Relaxed structures: Fm-3m Li2S(110) on Cmc21 BaMgF4(010)

1 cell of Li2S(110) on 1 of BaMgF4(010), with [1-10] along [100]; the film is strained by +2.7% and +1.8% in the plane and −0.8% along its normal. The learned potential PET-MAD placed the film on the substrate, for up to three pairs of terminations. DFT then relaxed up to 6 Å on each side of the interface, with the rest of the substrate held and the rest of the film rigid, and the same atoms of each slab alone.

The interface (6 Ba, 24 F, 18 Li, 6 Mg and 9 S atoms), relaxed in r2SCAN+rVV10:
63
Lattice="4.1085 0 0 0 5.7646 0 0 0 51.2" pbc="T T F"
F 2.054 4.315 6.848
F 2.054 1.431 7.224
Ba 4.106 2.891 7.712
Mg 2.055 5.606 8.289
F 0 5.572 8.46
F 2.054 3.886 9.37
F 2.054 0.961 9.921
F 0.001 2.664 10.75
Mg 2.055 2.69 10.893
Ba 0 5.752 11.721
F 2.054 4.199 12.079
F 2.054 1.515 12.447
F 0 4.397 13.97
F 0 1.317 14.338
Ba 2.054 2.869 14.696
Mg 0 5.569 15.523
F 2.054 5.54 15.647
F 0 3.819 16.452
F 0 0.937 17.087
F 2.054 2.657 17.893
Mg 0 2.687 18.017
Ba 2.054 5.752 18.843
F 0 4.199 19.202
F 0 1.515 19.57
F 2.054 4.397 21.092
F 2.054 1.317 21.46
Ba 0 2.858 21.845
Mg 2.054 5.573 22.633
F 0 5.541 22.732
F 2.054 3.88 23.667
F 2.054 0.995 24.162
F 0 2.665 25.039
Mg 2.054 2.666 25.238
Ba 4.108 5.658 25.783
F 2.054 4.161 26.429
F 2.054 1.422 26.719
Li 2.054 4.086 28.479
Li 2.054 1.032 28.588
S 4.108 5.424 28.737
S 2.053 2.556 30.505
Li 4.107 1.133 30.603
Li 4.107 3.964 30.593
Li 2.053 1.095 32.547
Li 2.053 4.002 32.545
S 4.107 5.431 32.573
Li 4.108 1.11 34.542
S 2.053 2.547 34.542
Li 4.106 3.985 34.542
Li 2.052 1.103 36.527
Li 2.053 3.992 36.527
S 4.107 5.43 36.527
Li 4.108 1.11 38.512
S 2.053 2.547 38.512
Li 4.106 3.985 38.511
Li 2.054 1.095 40.486
Li 2.054 4.001 40.488
S 0 5.43 40.467
Li 0.001 1.1 42.456
S 2.055 2.548 42.505
Li 4.105 3.996 42.457
Li 2.054 0.934 44.331
Li 2.056 4.161 44.334
S 0.003 5.43 44.401

The strained slab of Fm-3m Li2S(110) alone (18 Li and 9 S atoms), relaxed in r2SCAN+rVV10:
27
Lattice="4.1085 0 0 0 5.7646 0 0 0 28.8" pbc="T T F"
S 0.001 5.415 6.526
Li 2.053 0.919 6.596
Li 2.054 4.145 6.592
S 2.052 2.533 8.423
Li 4.108 1.085 8.471
Li 4.105 3.981 8.47
Li 2.051 1.079 10.44
Li 2.052 3.984 10.439
S 4.106 5.415 10.46
Li 4.105 1.094 12.415
S 2.05 2.532 12.415
Li 4.104 3.969 12.415
Li 2.05 1.087 14.4
Li 2.051 3.977 14.4
S 4.105 5.414 14.4
Li 4.105 1.094 16.385
S 2.05 2.532 16.385
Li 4.104 3.969 16.384
S 4.106 5.414 18.34
Li 2.052 1.079 18.359
Li 2.051 3.985 18.361
Li 4.107 1.084 20.329
Li 4.103 3.98 20.33
S 2.052 2.533 20.378
Li 2.052 0.918 22.204
Li 2.053 4.145 22.207
S 0.001 5.414 22.274
